Relaxed structures: Fm-3m Co2MnGa(110) on Fd-3m Ge(110)

1 cell of Co2MnGa(110) on 1 of Ge(110), with [1-10] along [1-10]; the film is strained by +0.0% and +0.0% in the plane and +0.0% along its normal. The learned potential PET-MAD placed the film on the substrate, for up to three pairs of terminations. DFT then relaxed up to 6 Å on each side of the interface, with the rest of the substrate held and the rest of the film rigid, and the same atoms of each slab alone.

The interface (12 Co, 6 Ga, 22 Ge, 2 H and 6 Mn atoms), relaxed in r2SCAN+rVV10:
48
Lattice="4.0008 0 0 0 5.658 0 0 0 48" pbc="T T F"
H 0.011 1.942 7.37
H 2.002 5.136 7.366
Ge 0.004 2.852 8.612
Ge 2.004 4.229 8.612
Ge 2.004 0.001 10.584
Ge 0.004 1.418 10.583
Ge 0.002 2.829 12.586
Ge 2.003 4.246 12.586
Ge 2 0 14.587
Ge 0 1.415 14.587
Ge 0 2.829 16.587
Ge 2 4.244 16.587
Ge 2 0 18.587
Ge 0 1.415 18.587
Ge 0 2.829 20.588
Ge 2 4.244 20.588
Ge 2 0 22.588
Ge 0 1.415 22.588
Ge 0.002 2.828 24.588
Ge 2.002 4.238 24.586
Ge 0.011 1.393 26.573
Ge 2.01 5.65 26.583
Ge 1.942 4.237 28.57
Ge 3.945 2.587 28.698
Co 0.138 4.224 30.484
Co 0.12 1.198 30.559
Mn 2.12 2.66 30.637
Ga 2.133 5.586 30.71
Ga 0.132 2.713 32.589
Co 2.133 4.107 32.637
Mn 0.132 5.516 32.645
Co 2.136 1.305 32.665
Co 0.133 1.29 34.629
Mn 2.134 2.698 34.646
Co 0.133 4.098 34.638
Ga 2.133 5.522 34.642
Co 2.135 1.279 36.639
Ga 0.135 2.693 36.639
Co 2.135 4.108 36.639
Mn 0.135 5.522 36.639
Co 0.135 1.279 38.641
Mn 2.135 2.693 38.641
Co 0.135 4.108 38.641
Ga 2.135 5.522 38.641
Co 2.135 1.279 40.643
Ga 0.135 2.693 40.643
Co 2.135 4.108 40.643
Mn 0.135 5.522 40.643

The strained slab of Fm-3m Co2MnGa(110) alone (12 Co, 6 Ga and 6 Mn atoms), relaxed in r2SCAN+rVV10:
24
Lattice="4.0008 0 0 0 5.658 0 0 0 23.04" pbc="T T F"
Co 0.403 1.578 6.447
Co 0.404 4.48 6.446
Ga 2.404 0.201 6.54
Mn 2.404 3.03 6.558
Mn 0.403 0.2 8.494
Co 2.404 1.62 8.529
Ga 0.403 3.03 8.498
Co 2.404 4.439 8.529
Ga 2.404 0.2 10.523
Co 0.403 1.624 10.522
Mn 2.404 3.029 10.526
Co 0.403 4.435 10.523
Mn 0.403 0.2 12.521
Co 2.404 1.615 12.521
Ga 0.403 3.029 12.521
Co 2.404 4.444 12.521
Ga 2.404 0.2 14.523
Co 0.403 1.615 14.523
Mn 2.404 3.029 14.523
Co 0.403 4.444 14.523
Mn 0.403 0.2 16.525
Co 2.404 1.615 16.525
Ga 0.403 3.029 16.525
Co 2.404 4.444 16.525
